Relaxed structures: Im-3m Na(110) on Fd-3m LaNi2(110)

6 cells of Na(110) on 2 of LaNi2(110), with [1-1-1] along [001]; the film is strained by +0.4% and +0.4% in the plane and −0.2% along its normal. The learned potential PET-MAD placed the film on the substrate, for up to three pairs of terminations. DFT then relaxed up to 6 Å on each side of the interface, with the rest of the substrate held and the rest of the film rigid, and the same atoms of each slab alone.

The interface (20 La, 24 Na and 40 Ni atoms), relaxed in r2SCAN+rVV10:
84
Lattice="0 7.2767 0 -10.2909 0 0 0 0 35.84" pbc="T T F"
La -7.709 3.309 6.676
La -2.564 3.309 6.676
La -10.281 5.798 6.661
La -5.135 5.798 6.661
Ni -9 0.91 7.199
Ni -6.426 0.904 7.204
Ni -3.855 0.91 7.199
Ni -1.28 0.904 7.204
Ni -10.282 2.845 8.12
Ni -5.137 2.845 8.12
Ni -7.71 6.25 8.117
Ni -2.564 6.25 8.117
Ni -9.001 4.546 9.312
Ni -6.428 4.55 9.312
Ni -3.855 4.546 9.312
Ni -1.283 4.55 9.312
La -7.705 1.86 9.545
La -2.559 1.86 9.545
La -10.277 7.232 9.545
La -5.131 7.232 9.545
Ni -10.286 2.772 10.736
Ni -5.14 2.772 10.736
Ni -7.712 6.324 10.737
Ni -2.567 6.324 10.737
Ni -9.005 0.91 12.018
Ni -6.432 0.91 12.018
Ni -3.859 0.91 12.018
Ni -1.286 0.91 12.018
La -7.718 3.638 12.018
La -2.573 3.638 12.018
La -5.145 5.458 12.018
La 0 5.458 12.018
Ni -5.143 2.721 13.288
Ni 0 2.728 13.268
Ni -7.71 6.369 13.281
Ni -2.578 6.368 13.282
La -7.698 1.882 14.616
La -2.587 1.872 14.615
Ni -8.998 4.545 14.591
Ni -6.426 4.545 14.611
Ni -3.859 4.545 14.609
Ni -1.289 4.544 14.59
La -10.286 7.23 14.596
La -5.144 7.192 14.642
Ni -10.288 2.784 15.739
Ni -5.141 2.807 15.801
Ni -7.708 6.293 15.778
Ni -2.576 6.292 15.781
Ni -9.004 0.899 17.016
Ni -1.277 0.887 17.026
Ni -6.427 0.928 17.051
Ni -3.847 0.913 17.058
La -10.281 5.537 17.399
La -7.705 3.472 17.518
La -2.571 3.476 17.499
La -5.146 5.701 17.619
Ni -10.285 2.635 18.079
Ni -2.53 6.428 18.147
Ni -7.749 6.459 18.139
Ni -5.123 2.683 18.175
Na -10.256 0.484 20.011
Na -3.383 1.097 20.137
Na -6.793 1.165 20.107
Na -0.053 3.947 20.651
Na -3.445 4.814 20.662
Na -7.056 5.014 20.673
Na -8.652 1.37 23.286
Na -5.307 3.315 23.309
Na -1.69 6.285 23.311
Na -5.213 7.038 23.327
Na -1.826 2.533 23.404
Na -8.69 5.03 23.637
Na -0.076 0.03 26.3
Na -3.506 1.243 26.3
Na -6.937 2.456 26.3
Na -0.076 3.668 26.3
Na -3.506 4.881 26.3
Na -6.937 6.094 26.3
Na -5.221 0.034 29.25
Na -8.651 1.247 29.25
Na -1.791 2.46 29.25
Na -5.221 3.673 29.25
Na -8.651 4.885 29.25
Na -1.791 6.098 29.25

The slab of Fd-3m LaNi2(110) alone (20 La and 40 Ni atoms), relaxed in r2SCAN+rVV10:
60
Lattice="0 7.2767 0 -10.2909 0 0 0 0 25.6" pbc="T T F"
La -7.709 3.309 6.593
La -2.564 3.309 6.593
La -10.281 5.798 6.579
La -5.135 5.798 6.579
Ni -9 0.91 7.117
Ni -6.426 0.904 7.122
Ni -3.855 0.91 7.117
Ni -1.28 0.904 7.122
Ni -10.282 2.845 8.038
Ni -5.137 2.845 8.038
Ni -7.71 6.25 8.035
Ni -2.564 6.25 8.035
Ni -9.001 4.546 9.229
Ni -6.428 4.55 9.229
Ni -3.855 4.546 9.229
Ni -1.283 4.55 9.229
La -7.705 1.86 9.463
La -2.559 1.86 9.463
La -10.277 7.232 9.463
La -5.131 7.232 9.463
Ni -10.286 2.772 10.653
Ni -5.14 2.772 10.653
Ni -7.712 6.324 10.655
Ni -2.567 6.324 10.655
Ni -9.005 0.91 11.936
Ni -6.432 0.91 11.936
Ni -3.859 0.91 11.936
Ni -1.286 0.91 11.936
La -7.718 3.638 11.936
La -2.573 3.638 11.936
La -5.145 5.458 11.936
La 0 5.458 11.936
Ni -5.147 2.717 13.123
Ni -7.731 6.341 13.142
Ni -2.563 6.342 13.143
Ni -0.001 2.61 13.154
Ni -9.014 4.374 14.383
Ni -1.281 4.374 14.383
Ni -6.52 4.497 14.356
Ni -3.775 4.497 14.356
La -7.406 1.61 14.533
La -2.889 1.611 14.533
La -0.003 7.049 14.699
Ni -0.003 2.703 15.538
Ni -5.149 2.968 15.612
Ni -7.893 6.169 15.582
Ni -2.404 6.169 15.584
La -5.148 6.196 16.01
Ni -8.906 1.105 16.831
Ni -1.39 1.104 16.833
Ni -6.354 1.625 17.247
Ni -3.943 1.627 17.243
La -7.944 3.941 17.42
La -2.351 3.941 17.424
Ni -5.148 3.713 17.812
Ni -7.389 6.855 17.77
Ni -2.909 6.856 17.772
Ni -0.002 2.766 17.9
La 0.001 7.132 18.66
La -5.14 0.211 19.262

The strained slab of Im-3m Na(110) alone (24 Na atoms), relaxed in r2SCAN+rVV10:
24
Lattice="0 7.2767 0 -10.2909 0 0 0 0 22.4" pbc="T T F"
Na -0.011 0.025 6.826
Na -3.429 1.181 6.796
Na -6.856 2.396 6.816
Na -10.281 3.656 6.803
Na -3.393 4.818 6.828
Na -6.833 6.061 6.798
Na -5.178 0.05 9.696
Na -8.61 1.205 9.721
Na -1.74 2.449 9.699
Na -5.175 3.676 9.695
Na -8.612 4.843 9.709
Na -1.755 6.106 9.714
Na -0.051 0.041 12.653
Na -3.482 1.254 12.653
Na -6.912 2.466 12.653
Na -0.051 3.679 12.653
Na -3.482 4.892 12.653
Na -6.912 6.105 12.653
Na -5.197 0.045 15.604
Na -8.627 1.258 15.604
Na -1.766 2.47 15.604
Na -5.197 3.683 15.604
Na -8.627 4.896 15.604
Na -1.766 6.109 15.604

The interface (20 La, 24 Na and 40 Ni atoms), relaxed in r2SCAN+rVV10:
84
Lattice="0 7.2767 0 -10.2909 0 0 0 0 35.84" pbc="T T F"
La -7.717 2.178 6.723
La -2.572 2.178 6.723
Ni -10.287 2.764 6.679
Ni -5.142 2.764 6.679
Ni -7.711 6.356 6.684
Ni -2.565 6.356 6.684
La -10.288 6.934 6.73
La -5.142 6.934 6.73
Ni -9.003 4.556 7.726
Ni -6.433 4.553 7.724
Ni -3.857 4.556 7.726
Ni -1.288 4.553 7.724
Ni -5.146 2.61 8.946
Ni 0 2.61 8.946
Ni -7.72 6.485 8.952
Ni -2.574 6.485 8.952
La -7.714 3.519 10.027
La -2.568 3.519 10.027
La -10.288 5.572 10.03
La -5.142 5.572 10.03
Ni -9.008 0.911 10.106
Ni -6.433 0.909 10.108
Ni -3.862 0.911 10.106
Ni -1.287 0.909 10.108
Ni -5.145 2.729 11.398
Ni 0 2.729 11.398
Ni -7.718 6.367 11.398
Ni -2.573 6.367 11.398
La -5.145 0 12.684
La 0 0 12.684
La -7.718 1.819 12.684
La -2.573 1.819 12.684
Ni -9.005 4.548 12.684
Ni -6.432 4.548 12.684
Ni -3.859 4.548 12.684
Ni -1.286 4.548 12.684
Ni -5.142 2.702 13.988
Ni 0 2.693 13.97
Ni -7.715 6.394 13.988
Ni -2.566 6.402 13.971
La -7.666 3.515 15.23
La -2.614 3.614 15.164
La -10.233 5.484 15.165
La -5.179 5.582 15.231
Ni -9.012 0.889 15.384
Ni -6.429 0.909 15.41
Ni -3.844 0.931 15.383
Ni -1.283 0.909 15.352
Ni -10.278 2.643 16.546
Ni -5.143 2.635 16.639
Ni -7.71 6.457 16.639
Ni -2.579 6.454 16.55
Ni -6.426 4.543 17.548
Ni -8.991 4.515 17.562
Ni -1.281 4.547 17.566
Ni -3.865 4.578 17.564
La -2.431 2.143 17.971
La -0.146 6.953 17.973
La -7.85 1.967 18.053
La -5.023 7.132 18.051
Na -5.27 3.386 20.009
Na -7.591 5.669 19.982
Na -10.209 3.704 20.215
Na -2.655 5.436 20.205
Na -9.849 0.455 21.385
Na -2.842 1.473 21.409
Na -5.296 7.033 22.54
Na -7.566 2.191 22.834
Na -4.468 3.807 23.467
Na -8.293 5.458 23.49
Na -0.863 2.892 23.594
Na -1.606 6.336 23.557
Na -9.776 0.37 26.282
Na -2.915 1.583 26.282
Na -6.346 2.795 26.282
Na -9.776 4.008 26.282
Na -2.915 5.221 26.282
Na -6.346 6.434 26.282
Na -4.63 0.374 29.233
Na -8.06 1.587 29.233
Na -1.2 2.8 29.233
Na -4.63 4.012 29.233
Na -8.06 5.225 29.233
Na -1.2 6.438 29.233
